Relaxed surfaces of PdPtSc7Bi7Sr16O48 (P1)

Miller indices refer to the conventional cell with roughly a = 11.5 Å, b = 11.6 Å, c = 11.6 Å, alpha = 59.8°, beta = 60.1°, gamma = 90.0°. A slab's termination, or an adsorbate's site, needn't be the most stable one. Unless it was free, the lattice is the bulk crystal's, which may come from another functional.

A (001) slab (14 Bi, 96 O, 2 Pd, 2 Pt, 14 Sc and 32 Sr atoms), relaxed in r2SCAN with the first 58 atoms held:
160
Lattice="11.5251 0 0 0.01 11.5879 0 0 0 30.0619" pbc="T T F"
O 9.876 1.356 11.929
O 10.23 4.157 11.891
Sc 5.777 0.042 12.126
Sc 11.509 0.036 12.149
Bi 2.89 2.917 12.143
Pt 8.62 2.919 12.118
Pd 5.787 5.78 12.108
Sc 11.507 5.772 12.131
Bi 2.89 8.711 12.14
Bi 8.646 8.7 12.117
O 7.054 1.653 12.346
O 1.671 4.569 12.447
O 1.258 7.448 12.444
O 1.258 1.663 12.486
O 7.465 4.616 12.456
O 6.927 7.431 12.492
O 7.392 10.321 12.481
O 1.647 10.364 12.454
Sr 8.586 0.298 14.1
O 8.915 2.878 14.135
Sr 5.918 3.118 14.075
Sr 11.426 3.072 14.114
O 5.31 5.638 14.089
Sr 2.833 0.209 14.198
O 3.376 2.805 14.161
O 11.113 5.734 14.169
Sr 2.844 5.996 14.167
Sr 8.616 5.956 14.152
O 3.311 8.609 14.171
O 9.063 8.563 14.157
Sr 0.034 8.875 14.169
Sr 5.807 8.924 14.183
O 5.348 11.548 14.161
O 11.097 11.477 14.189
O 1.196 1.684 15.892
O 6.956 1.711 15.929
O 1.651 4.571 15.864
O 7.427 4.613 15.94
O 1.227 7.484 15.92
O 6.982 7.482 15.881
O 7.439 10.402 15.873
O 1.655 10.374 15.954
Bi 5.754 0.034 16.209
Bi 11.509 0.018 16.221
Sc 2.881 2.932 16.207
Sc 8.635 2.927 16.179
Bi 0.004 5.805 16.208
Bi 5.771 5.825 16.208
Sc 2.891 8.709 16.238
Sc 8.643 8.717 16.219
O 9.865 1.263 16.512
O 10.296 4.144 16.499
O 4.555 4.166 16.509
O 4.102 7.024 16.465
O 9.879 7.058 16.535
O 4.563 9.936 16.495
O 4.08 1.243 16.563
O 10.319 9.942 16.57
O 7.376 10.298 7.744
O 1.254 1.617 7.83
O 1.647 4.546 7.792
O 1.229 7.429 7.839
O 6.968 7.419 7.831
O 7.024 1.61 7.872
O 1.615 10.305 7.876
O 7.359 4.495 7.962
Sc 2.784 2.87 8.12
Sc 8.585 2.854 8.14
Bi 0.03 5.772 8.078
Bi 5.79 5.778 8.145
Sc 2.807 8.652 8.103
Sc 8.555 8.664 8.114
Bi 0.036 11.578 8.104
Bi 5.806 11.555 8.077
O 4.217 1.335 8.339
O 9.972 1.326 8.343
O 10.206 4.22 8.32
O 4.422 10.021 8.324
O 4.438 4.24 8.403
O 4.196 7.111 8.381
O 9.954 7.115 8.356
O 10.185 10.039 8.363
Sr 5.811 2.72 10.022
Sr 2.893 5.638 10.027
Sr 11.467 8.542 10.01
Sr 2.921 11.453 10.006
O 6.157 0.012 10.094
O 0.373 0.116 10.125
Sr 11.383 2.755 10.105
O 8.368 2.908 10.115
O 2.439 2.999 10.09
Sr 8.736 5.544 10.111
O 0.371 5.83 10.104
Sr 5.698 8.546 10.05
O 2.493 8.743 10.08
O 8.211 8.82 10.071
Sr 8.691 11.529 10.078
O 6.276 5.958 10.176
O 4.131 1.3 11.748
O 4.627 4.157 11.709
O 4.138 6.981 11.759
O 9.882 7.073 11.779
O 4.51 9.958 11.801
O 10.255 9.978 11.789
Sr 5.71 2.718 18.248
Sr 8.659 5.647 18.242
O 0.402 5.879 18.24
Sr 0.076 8.509 18.223
O 2.603 8.729 18.245
Sr 8.647 11.422 18.215
O 6.143 0.111 18.264
O 0.485 0.2 18.261
Sr 11.473 2.735 18.256
O 8.238 3.023 18.325
O 2.467 3.091 18.26
Sr 2.923 5.73 18.293
O 6.133 5.969 18.283
Sr 5.631 8.547 18.302
O 8.204 8.815 18.3
Sr 2.975 11.333 18.289
O 9.84 1.138 19.996
O 4.059 1.242 20.027
O 4.551 4.144 20.032
O 9.826 7.047 20.028
O 4.464 9.942 20.033
O 10.452 9.933 19.954
O 10.308 4.145 20.06
O 4.062 7.177 20.14
Pd 0.02 0.019 20.251
Bi 2.854 2.921 20.289
Sc 0.022 5.868 20.34
Pt 2.812 8.758 20.255
Bi 8.636 8.756 20.341
Sc 5.74 0.03 20.426
Bi 8.619 2.944 20.384
Sc 5.744 5.884 20.445
O 1.242 7.518 20.438
O 1.072 1.727 20.55
O 1.734 10.497 20.479
O 1.669 4.6 20.603
O 7.505 10.474 20.573
O 6.929 1.756 20.683
O 6.977 7.55 20.741
O 7.445 4.643 20.753
Sr 2.911 0.138 22.145
Sr 8.896 0.15 22.135
Sr 2.852 6.188 22.121
Sr 5.377 8.921 22.106
Sr 0.171 9.005 22.059
Sr 0.012 3.231 22.187
Sr 5.576 3.241 22.2
Sr 8.864 6.102 22.201
O 11.338 11.488 22.242
O 11.245 5.735 22.338
O 9.167 8.724 22.345
O 2.911 8.751 22.311
O 5.309 11.378 22.348
O 3.098 2.747 22.351
O 9.107 2.725 22.394
O 5.23 5.691 22.369

A (1-10) slab (14 Bi, 96 O, 2 Pd, 2 Pt, 14 Sc and 32 Sr atoms), relaxed in r2SCAN with the first 69 atoms held:
160
Lattice="11.5331 0 0 0.0063 11.5637 0 0 0 30.2167" pbc="T T F"
O 11.075 0.005 11.948
O 3.302 2.899 11.945
O 5.313 5.772 11.932
O 11.534 6.114 11.916
O 5.733 0.408 11.958
Sr 11.429 2.808 12.035
Sr 2.713 5.685 11.994
O 2.943 8.22 11.967
O 9.082 8.697 11.96
Sr 5.667 8.525 12.056
Sr 8.573 11.458 12.134
O 1.265 4.151 13.649
O 1.662 1.2 13.702
O 9.84 4.548 13.724
O 7.446 6.956 13.665
O 7.015 9.925 13.658
O 4.058 10.344 13.749
O 6.904 4.018 13.798
O 1.164 9.798 13.756
Bi 2.88 2.883 13.99
Bi 8.632 2.88 13.994
Sc 5.751 5.761 14.006
Sc 11.533 5.768 13.958
Bi 2.887 8.644 14.009
Bi 8.636 8.648 14.001
Sc 5.753 11.54 14.03
Sc 11.532 11.537 13.996
O 7.453 1.183 14.246
O 10.353 1.715 14.189
O 4.492 1.612 14.342
O 4.075 4.566 14.289
O 1.667 6.991 14.309
O 10.26 7.372 14.328
O 4.614 7.517 14.272
O 9.843 10.334 14.33
Sr 3.014 0.103 15.948
Sr 8.71 5.826 15.875
Sr 0.092 8.764 15.924
O 2.447 2.85 16.041
Sr 5.857 2.879 16.013
O 8.585 3.262 16.048
O 0.02 5.34 16.045
O 8.199 8.601 16.037
O 0.471 11.507 16.048
Sr 2.757 5.642 16.143
O 6.183 5.761 16.063
O 2.841 9.181 16.12
O 5.74 11.21 16.072
Sr 11.45 2.793 16.18
Sr 8.423 11.416 16.2
Sr 5.664 8.686 16.296
O 4.111 7.106 17.64
O 9.932 1.24 17.686
O 4.497 4.129 17.756
O 1.217 7.489 17.764
O 10.286 9.864 17.783
O 4.165 1.229 17.889
O 6.995 1.495 17.865
O 9.838 6.935 17.853
Sc 2.89 2.838 18.085
Sc 8.625 2.817 18.093
Bi 5.747 5.744 18.095
Bi 11.52 5.732 18.094
Sc 8.604 8.649 18.084
Pd 2.876 8.671 18.083
Pt 5.726 11.514 18.075
Bi 11.523 11.513 18.072
O 1.686 4.558 18.317
O 7.322 10.257 18.252
O 6.003 11.279 7.84
O 0.239 0.048 7.858
O 2.455 3.055 7.856
Sr 6.078 3.093 7.92
O 8.616 3.267 7.931
O 11.489 5.605 7.871
O 6.27 5.667 7.854
O 8.355 8.739 7.878
O 2.55 8.997 7.86
Sr 0.072 8.507 8.031
Sr 2.714 11.417 7.997
Sr 2.514 5.567 8.099
Sr 8.787 5.733 8.094
Sr 5.894 8.63 8.11
Sr 8.591 11.273 8.062
Sr 11.486 2.965 8.222
O 4.159 7.013 9.391
O 9.822 1.317 9.493
O 4.051 1.133 9.646
O 4.602 4.061 9.624
O 10.316 9.905 9.618
O 6.978 1.804 9.693
Sc 2.86 2.882 9.791
O 9.964 7.046 9.757
O 1.235 7.3 9.756
Sc 2.877 8.62 9.805
Bi 5.779 -0.001 9.891
Bi 11.499 0.009 9.914
Pd 8.661 2.925 9.904
Bi 5.751 5.773 9.873
Pt 11.503 5.77 9.914
Sc 8.679 8.644 9.876
O 4.599 9.832 10.049
O 1.57 4.532 10.098
O 7.496 10.388 10.148
O 1.21 1.651 10.182
O 10.34 4.074 10.209
O 6.988 7.437 10.16
O 1.626 10.302 10.232
O 7.513 4.553 10.274
Sr 5.832 2.952 11.823
Sr 0.083 8.635 11.792
Sr 2.975 0.119 11.881
O 8.69 2.419 11.915
Sr 8.885 5.905 11.864
O 1.23 1.582 18.4
O 10.304 4.065 18.375
O 6.976 7.369 18.427
O 7.305 4.407 18.478
O 4.549 9.839 18.451
O 1.64 10.214 18.568
Sr 5.827 2.806 20
O 2.883 8.137 20.025
Sr 0.08 8.691 20.034
Sr 3.039 0.066 20.09
O 5.735 0.257 20.089
O 8.693 2.406 20.103
O 3.271 2.89 20.121
O 5.303 5.726 20.142
Sr 8.677 5.802 20.134
O 9.046 8.611 20.115
O 11.071 11.508 20.121
O 11.468 6.133 20.154
Sr 8.482 11.444 20.208
Sr 11.444 2.776 20.299
Sr 5.696 8.599 20.272
Sr 2.792 5.652 20.351
O 7.099 4.19 21.838
O 4.218 10.158 21.836
O 1.516 1.315 21.852
O 1.312 4.199 21.916
O 9.967 4.387 21.853
O 7.27 7.093 21.881
O 1.345 10.003 21.85
O 7.108 9.971 21.889
Sc 5.737 0.01 22.065
Bi 2.895 2.842 22.137
Bi 8.632 2.811 22.109
Sc 5.692 5.713 22.096
Sc 11.473 5.806 22.131
Bi 2.86 8.626 22.073
Bi 8.671 8.619 22.134
Sc 11.448 11.512 22.09
O 7.324 1.254 22.297
O 1.545 7.077 22.276
O 4.459 7.369 22.308
O 4.379 1.465 22.374
O 10.282 1.617 22.4
O 4.129 4.454 22.437
O 9.931 10.216 22.375
O 10.118 7.238 22.514

A (111) slab (14 Bi, 96 O, 2 Pd, 2 Pt, 14 Sc and 32 Sr atoms), relaxed in r2SCAN with the first 74 atoms held:
160
Lattice="11.5425 0 0 0.0162 11.5642 0 0 0 30.273" pbc="T T F"
O 1.722 4.701 11.947
O 7.058 7.551 11.899
O 4.601 10.01 11.937
O 10.276 4.279 11.965
O 7.417 4.574 11.981
O 7.513 10.483 11.967
Sc 0.018 0.142 12.196
Sc 5.84 0.145 12.214
Bi 2.926 3.008 12.195
Pt 8.7 3.025 12.181
Sc 0.023 5.88 12.196
Sc 5.839 5.882 12.215
Bi 2.939 8.778 12.202
Bi 8.712 8.799 12.218
O 4.143 1.326 12.447
O 9.999 1.472 12.424
O 7.115 1.761 12.448
O 4.571 4.252 12.535
O 9.902 7.109 12.463
O 1.268 7.568 12.48
O 10.364 10.042 12.516
O 4.216 7.184 12.578
Sr 11.428 2.957 14.011
Sr 8.632 0.141 14.067
Sr 2.82 5.775 14.125
Sr 5.753 8.732 14.09
O 0.47 0.131 14.244
O 2.46 3.026 14.243
O 8.719 3.318 14.173
Sr 6.02 3.112 14.272
O 0.125 5.487 14.258
Sr 8.773 5.889 14.334
O 6.235 5.965 14.263
O 8.262 8.843 14.254
Sr 0.187 8.909 14.35
O 2.915 9.286 14.312
O 5.836 11.249 14.26
Sr 3.004 0.223 14.405
O 4.563 1.742 15.883
O 10.3 7.507 15.868
O 7.506 1.324 16.018
O 4.153 4.715 15.979
O 1.809 7.164 15.967
O 9.952 10.5 15.969
O 10.444 1.855 16.072
O 4.643 7.741 16.09
Bi 0.064 0.144 16.286
Bi 5.821 0.124 16.29
Sc 2.944 3.029 16.286
Sc 8.718 3.014 16.262
Bi 0.05 5.935 16.289
Bi 5.818 5.919 16.29
Pd 2.933 8.832 16.323
Sc 8.708 8.812 16.283
O 7.012 4.206 16.459
O 9.924 4.701 16.537
O 1.218 9.89 16.545
O 1.743 1.33 16.61
O 7.468 7.145 16.6
O 4.052 10.492 16.647
O 1.353 4.354 16.687
O 7.077 10.076 16.719
Sr 8.656 0.06 18.164
Sr 11.5 2.947 18.236
Sr 2.875 5.891 18.209
O 11.203 0.125 18.332
O 5.746 0.583 18.318
O 8.737 2.609 18.324
O 3.379 3.024 18.333
O 5.406 5.893 18.318
O 0.017 6.366 18.321
O 2.922 8.336 18.334
Sr 5.588 8.714 18.299
O 9.204 8.812 18.325
O 10.186 7.351 7.705
O 4.485 1.651 7.752
O 4.201 4.616 7.862
O 10.013 10.362 7.91
O 7.64 1.278 7.978
O 10.411 1.914 7.983
O 1.602 7.204 8.002
O 4.563 7.487 7.99
Bi 0.015 0.118 8.146
Bi 5.832 0.167 8.149
Sc 3.025 2.97 8.165
Pd 8.704 2.966 8.242
Bi 5.816 5.848 8.166
Bi 11.547 5.905 8.156
Sc 2.942 8.735 8.168
Sc 8.792 8.74 8.158
O 1.577 1.477 8.429
O 1.369 4.349 8.42
O 7.183 10.123 8.396
O 1.437 10.164 8.389
O 4.318 10.328 8.392
O 7.362 7.215 8.456
O 7.208 4.267 8.626
O 9.977 4.502 8.636
Sr 2.888 5.836 9.922
Sr 8.666 0.017 10
Sr 5.756 8.721 9.986
Sr 11.446 2.92 10.071
O 3.375 2.983 10.126
O 2.958 8.389 10.141
O 9.125 8.748 10.13
O 11.19 0.071 10.162
Sr 3.005 0.165 10.154
O 5.759 0.518 10.167
O 5.43 5.821 10.186
O 11.488 6.312 10.165
Sr 0.152 8.869 10.213
O 8.642 2.444 10.301
Sr 8.739 5.933 10.27
Sr 5.962 3.04 10.397
O 1.666 10.38 11.84
O 1.299 1.768 11.866
Sr 8.835 6.042 18.405
Sr 3.005 0.226 18.488
Sr 5.906 3.119 18.464
Sr 0.204 8.891 18.555
O 7.49 4.693 20.074
O 1.763 4.755 20.113
O 7.051 7.621 20.077
O 1.719 10.381 20.147
O 7.539 10.553 20.106
O 1.25 1.852 20.164
O 10.431 4.222 20.157
O 4.526 10.053 20.158
Pt 2.956 8.811 20.334
Sc 5.783 0.139 20.44
Bi 8.732 3.025 20.428
Bi 2.956 3.06 20.398
Sc 0.063 5.961 20.445
Sc 5.804 5.973 20.402
Bi 8.726 8.835 20.364
Sc 0.068 0.162 20.549
O 4.095 1.332 20.603
O 4.66 4.258 20.567
O 9.894 7.116 20.577
O 4.199 7.258 20.552
O 1.364 7.606 20.559
O 7.02 1.837 20.69
O 10.401 10.038 20.681
O 9.963 1.403 20.91
Sr 2.746 5.95 22.118
Sr 5.706 8.77 22.103
Sr 0.109 3.177 22.194
Sr 3.03 11.469 22.241
Sr 8.392 11.5 22.233
Sr 8.581 5.994 22.3
Sr 0.367 9.007 22.282
O 2.973 8.96 22.339
O 2.676 3.275 22.44
Sr 5.982 3.385 22.355
O 0.241 5.658 22.413
O 6.138 5.9 22.408
O 8.323 8.877 22.41
O 5.89 11.273 22.404
O 8.602 3.5 22.47
O 0.599 11.487 22.463

A (110) slab (14 Bi, 96 O, 2 Pd, 2 Pt, 14 Sc and 32 Sr atoms), relaxed in r2SCAN with the first 64 atoms held:
160
Lattice="11.5637 0 0 -0.0845 16.3502 0 0 0 26.6359" pbc="T T F"
O 5.775 2.007 11.445
O 5.748 10.199 11.444
Sr 8.529 2.131 11.799
Sr 8.689 6.37 11.806
Sr 8.551 10.284 11.797
Sr 8.536 14.429 11.829
O 0.412 2.032 11.868
Sc -0.021 4.105 11.888
Sc 5.765 4.081 11.889
O 11.213 6.146 11.88
Pt 11.517 8.15 11.871
Bi 5.747 8.17 11.895
O 0.293 10.165 11.899
Sc -0.053 12.208 11.904
Sc 5.716 12.245 11.9
O 11.082 14.295 11.93
Bi 5.692 16.322 11.901
Bi 11.474 16.343 11.902
Sr 2.946 1.862 11.982
Sr 2.882 6.087 12.001
Sr 2.807 9.998 11.969
Sr 2.943 14.173 11.999
O 5.764 6.136 12.326
O 5.686 14.296 12.377
O 4.022 3.869 13.043
O 9.928 3.729 13.149
O 1.499 7.936 13.145
O 7.372 8.488 13.138
O 3.978 12.002 13.066
O 1.669 16.01 13.13
O 7.414 0.279 13.157
O 9.895 11.896 13.169
O 10.261 8.322 13.468
O 4.41 8.53 13.467
O 10.386 0.212 13.602
O 4.478 0.447 13.561
O 6.96 3.736 13.582
O 1.187 4.317 13.594
O 6.944 11.948 13.568
O 1.171 12.554 13.572
O 8.605 6.105 14.34
O 8.594 14.285 14.358
Sr 11.42 6.268 14.564
Sr 11.43 10.237 14.613
Sr 11.462 2.201 14.703
O 3.266 6.116 14.729
O 3.361 14.362 14.748
Sr 11.386 14.386 14.666
O 2.403 1.946 14.808
Bi 2.884 4.061 14.771
Bi 8.652 4.068 14.772
Sc 2.822 8.16 14.775
Sc 8.654 8.152 14.751
O 2.4 10.209 14.841
Bi 8.627 12.233 14.786
Bi 2.825 12.251 14.79
Pd 2.852 16.325 14.789
Sc 8.582 16.327 14.806
Sr 5.831 5.942 14.853
Sr 5.836 10.092 14.877
Sr 5.847 14.19 14.927
Sr 5.903 1.873 15.017
O 8.702 2.026 15.213
O 8.643 10.186 15.203
O 6.981 4.33 7.833
O 6.892 12.297 7.835
O 1.107 3.976 7.907
O 0.999 12.126 7.944
O 4.721 8.327 8.035
O 4.848 0.098 8.096
O 10.618 0.089 8.096
O 10.498 8.224 8.08
O 2.863 14.304 8.628
O 2.903 6.15 8.655
Sr 5.707 6.284 8.771
Sr 5.722 14.358 8.781
Sr 5.791 2.101 8.909
Sr 5.812 10.211 8.922
Sr -0.041 14.312 8.923
O 8.893 14.283 8.934
Sc 8.979 0.033 9.01
O 8.32 2.021 9.049
Bi 2.754 4.12 9.034
Sc 3.115 8.164 9.015
Bi 2.672 12.281 9.041
Bi 8.517 12.254 9.019
Sc 3.117 16.301 9.026
Sr 0.197 1.921 9.064
Bi 8.554 4.114 9.052
Sr 0.076 6.112 9.066
Pd 8.904 8.139 9.108
O 8.381 10.117 9.122
O 2.902 2.029 9.221
O 9.18 6.143 9.231
Sr 0.047 10.086 9.204
O 2.768 10.202 9.267
O 10.37 3.806 10.04
O 4.626 4.267 9.954
O 4.542 12.445 9.987
O 10.313 12.06 10.076
O 7.038 7.815 10.212
O 1.141 16.152 10.202
O 1.177 7.995 10.279
O 6.963 15.959 10.276
O 1.679 4.355 10.743
O 9.805 0.232 10.824
O 7.514 4.288 10.802
O 4.027 7.899 10.774
O 7.439 12.447 10.756
O 1.627 12.508 10.767
O 3.94 16.09 10.834
O 9.845 8.483 10.886
O 10.422 4.348 15.833
O 4.603 12.048 15.833
O 10.409 12.447 15.825
O 4.627 3.813 15.854
O 1.17 7.822 15.919
O 6.915 7.952 15.871
O 1.23 15.884 15.91
O 6.863 16.157 15.945
O 7.407 4.398 16.431
O 7.401 12.559 16.432
O 4.099 0.227 16.518
O 1.7 4.209 16.498
O 1.668 12.504 16.523
O 9.858 7.952 16.616
O 4.068 8.409 16.609
O 9.798 16.134 16.616
O 0.051 1.988 17.386
O -0.009 10.186 17.448
O 6.091 1.99 17.58
Sr 2.799 2.083 17.592
Sc 11.276 4.075 17.623
Bi 0.133 8.093 17.636
Bi 5.888 8.138 17.627
O 6.058 10.235 17.604
Sr 2.71 10.344 17.64
Sc 5.481 12.258 17.649
Sc 11.228 12.279 17.63
O 5.587 14.346 17.616
Bi 0.107 16.269 17.609
Pt 5.856 16.323 17.57
Sc 5.5 3.983 17.672
O 5.438 6.117 17.69
Sr 8.63 10.141 17.731
Sr 2.963 14.378 17.685
Sr 8.59 1.93 17.759
Sr 2.868 6.063 17.778
Sr 8.716 6.002 17.859
Sr 8.574 14.222 17.917
O 11.45 6.086 18.088
O 11.299 14.309 18.074
O 9.643 3.888 18.563
O 3.87 3.956 18.597
O 9.588 12.125 18.57
O 3.855 12.222 18.576
O 1.834 0.057 18.746
O 7.515 8.021 18.799
O 1.793 8.241 18.753
O 7.311 16.24 18.786

A (112) slab (14 Bi, 96 O, 2 Pd, 2 Pt, 14 Sc and 32 Sr atoms), relaxed in r2SCAN with the first 64 atoms held:
160
Lattice="11.5331 0 0 0.0412 16.3504 0 0 0 26.7909" pbc="T T F"
O 5.81 2.099 11.535
O 5.781 10.247 11.624
Sr 8.547 2.002 11.838
Sr 8.465 10.12 11.83
Bi 0.004 0.051 11.95
Bi 5.777 0.052 11.937
Sc 11.542 4.14 11.946
Sr 8.504 6.151 11.86
O 11.103 6.214 11.946
Bi 0.031 8.249 11.937
Pt 5.767 8.246 11.938
O 0.512 10.273 11.92
Sc 0.04 12.325 11.939
Sc 5.794 12.291 11.943
Sr 8.614 14.187 11.851
O 0.44 2.083 11.956
Sr 2.967 2.271 12.02
Sc 5.791 4.188 11.952
O 11.123 14.373 11.961
Sr 3.023 14.471 12.047
Sr 3.142 6.34 12.072
Sr 3.062 10.374 12.079
O 5.791 6.232 12.287
O 5.78 14.366 12.364
O 4.096 0.299 13.139
O 1.703 4.487 13.139
O 7.458 3.843 13.177
O 4.213 8.438 13.216
O 9.979 8.641 13.226
O 7.501 12.081 13.151
O 1.709 12.625 13.165
O 9.901 0.512 13.309
O 7.042 8.464 13.482
O 4.517 3.826 13.558
O 1.287 7.947 13.575
O 4.539 11.988 13.58
O 1.288 16.088 13.575
O 7.008 0.391 13.693
O 10.404 3.883 13.703
O 10.4 12.141 13.683
O 8.733 6.192 14.394
O 8.722 14.454 14.353
Sr 11.458 6.104 14.7
O 2.456 2.124 14.796
Bi 2.893 4.16 14.832
Bi 8.677 4.152 14.829
Sr 5.862 6.413 14.8
Sc 8.673 8.243 14.805
Sc 2.937 8.251 14.825
Sr 11.498 10.156 14.771
O 2.494 10.295 14.827
Bi 2.928 12.346 14.849
Bi 8.679 12.342 14.846
Sr 11.477 14.301 14.764
Sc 2.861 0.077 14.855
Pd 8.666 0.078 14.877
Sr 11.455 1.865 14.882
O 3.339 6.201 14.871
Sr 5.904 10.323 14.855
O 3.349 14.391 14.854
Sr 5.896 14.549 14.898
Sr 5.882 2.238 14.958
O 8.633 10.29 15.239
O 8.631 2.044 15.376
O 4.641 4.035 7.93
O 10.453 4.056 7.935
O 10.463 12.177 7.939
O 6.772 8.084 8.021
O 4.668 12.035 7.973
O 0.982 0.158 8.093
O 1.178 8.363 8.067
O 6.763 16.295 8.119
O 2.956 6.26 8.621
O 3.006 14.35 8.654
Sr 5.611 6.239 8.907
Sr 5.637 14.347 8.853
Sr 5.719 1.994 8.983
O 8.331 2.134 9.042
Sr 0.048 6.346 9.009
Sc 8.348 8.201 9.041
O 8.998 14.398 9.046
Sr 11.535 14.514 8.958
Sc 2.606 0.017 9.055
Sc 8.355 0.027 9.054
Sr 0.045 2.116 9.078
Bi 3.01 4.184 9.091
Bi 8.823 4.163 9.088
O 9.017 6.245 9.111
Sr 5.694 10.004 9.069
Sr 0.129 10.321 9.138
O 8.275 10.309 9.055
Bi 3.031 12.328 9.093
Bi 8.824 12.299 9.082
Pd 2.726 8.205 9.171
O 2.889 2.097 9.303
O 2.767 10.213 9.516
O 1.156 4.3 10.035
O 1.176 12.529 10.033
O 7.017 4.458 10.119
O 10.355 8.503 10.227
O 7.044 12.657 10.156
O 4.594 16.156 10.246
O 10.288 0.327 10.291
O 4.56 7.972 10.282
O 1.672 7.674 10.73
O 9.831 3.906 10.847
O 4.064 4.374 10.822
O 7.396 8.078 10.779
O 9.857 12.042 10.833
O 4.069 12.542 10.83
O 1.697 16.038 10.764
O 7.59 16.21 10.892
O 4.594 0.346 15.945
O 6.899 4.381 15.879
O 10.392 8.026 15.921
O 6.889 12.507 15.866
O 10.486 16.164 15.878
O 1.198 4.478 15.972
O 4.613 8.504 15.966
O 1.207 12.62 15.957
O 4.103 3.833 16.546
O 9.838 4.401 16.537
O 9.877 12.589 16.533
O 7.489 15.936 16.498
O 1.61 16.281 16.525
O 7.397 7.909 16.586
O 4.122 12.089 16.561
O 1.719 8.087 16.737
O 11.395 2.083 17.449
O 0.026 10.312 17.495
Pt 11.311 0.054 17.621
Bi 5.61 0.089 17.684
Sr 2.662 2.017 17.663
O 6.259 2.039 17.707
Sc 0.234 4.153 17.688
Sc 6.047 4.188 17.697
O 5.452 6.153 17.735
Bi 5.625 8.242 17.706
Bi 11.398 8.22 17.685
Sr 2.817 10.305 17.718
O 6.159 10.251 17.744
Sc 0.275 12.417 17.698
Sc 6.061 12.366 17.692
O 5.473 14.371 17.664
Sr 2.89 6.025 17.792
Sr 8.709 10.441 17.802
Sr 2.837 14.362 17.758
Sr 8.79 2.259 17.89
Sr 8.78 6.205 17.903
Sr 8.886 14.402 17.937
O 11.484 14.461 17.961
O 11.465 6.188 18.068
O 1.841 4.023 18.663
O 7.659 4.278 18.679
O 1.885 12.324 18.671
O 7.686 12.483 18.652
O 3.947 0.208 18.8
O 9.803 0.189 18.79
O 9.746 8.406 18.818
O 3.99 8.37 18.851
